Relaxed point defects in Ge3As2P (C2/m)

Each is one defect in a periodic cell, named by the atoms that it adds and removes. Nearby atoms may have rearranged, and its site needn't be the most stable one. Unless it was free, the lattice is the bulk crystal's, which may come from another functional.

As in place of one Ge atom (As17Ge23P8, charge -2, atomic moments summing to 0.5 μB), loosely relaxed in r2SCAN+rVV10:
48
Lattice="-7.9005 5.5936 -0.5789 -2.8456 3.7291 9.0904 7.9005 9.3227 0.5789" pbc="T T T"
As -5.549 7.458 -0.021
Ge -7.12 5.603 0.346
As 2.395 5.622 0.541
As 2.414 9.34 0.509
As 2.378 13.081 0.583
Ge 0.819 3.753 0.897
Ge 0.844 7.493 0.869
Ge 0.849 11.199 0.897
Ge -4.852 7.454 2.342
Ge -4.839 11.204 2.325
P -3.427 5.603 2.741
P -3.45 9.322 2.71
P -3.425 13.055 2.724
Ge 3.074 9.34 2.889
As -0.412 7.475 3.02
As -0.426 11.172 3.03
Ge 3.021 13.08 2.968
As -0.424 3.73 3.054
As -0.417 14.927 3.123
P 4.46 11.213 3.306
Ge -7.05 7.47 3.501
Ge 0.843 5.598 3.997
Ge 0.862 9.313 4.001
Ge 0.8 12.995 4.103
Ge -3.704 9.319 5.043
Ge -3.608 5.653 5.088
Ge -3.685 13.051 5.054
Ge 4.174 11.202 5.639
P -7.356 7.605 5.845
As -2.373 3.702 5.993
As -6.012 5.56 5.978
As -2.319 7.526 6.022
As -2.421 11.164 5.991
As -2.427 14.92 6.012
Ge -5.91 9.355 6.153
P 0.603 5.609 6.337
P 0.586 9.275 6.339
P 0.365 12.757 6.417
Ge 1.995 7.441 6.694
Ge 1.938 11.139 6.738
Ge -3.662 7.443 8.126
Ge -3.667 11.173 8.144
Ge -3.663 14.89 8.167
As -5.256 5.586 8.381
As -5.222 9.314 8.496
As -5.233 13.036 8.481
Ge 4.224 13.05 8.7
As 2.691 11.168 9.072
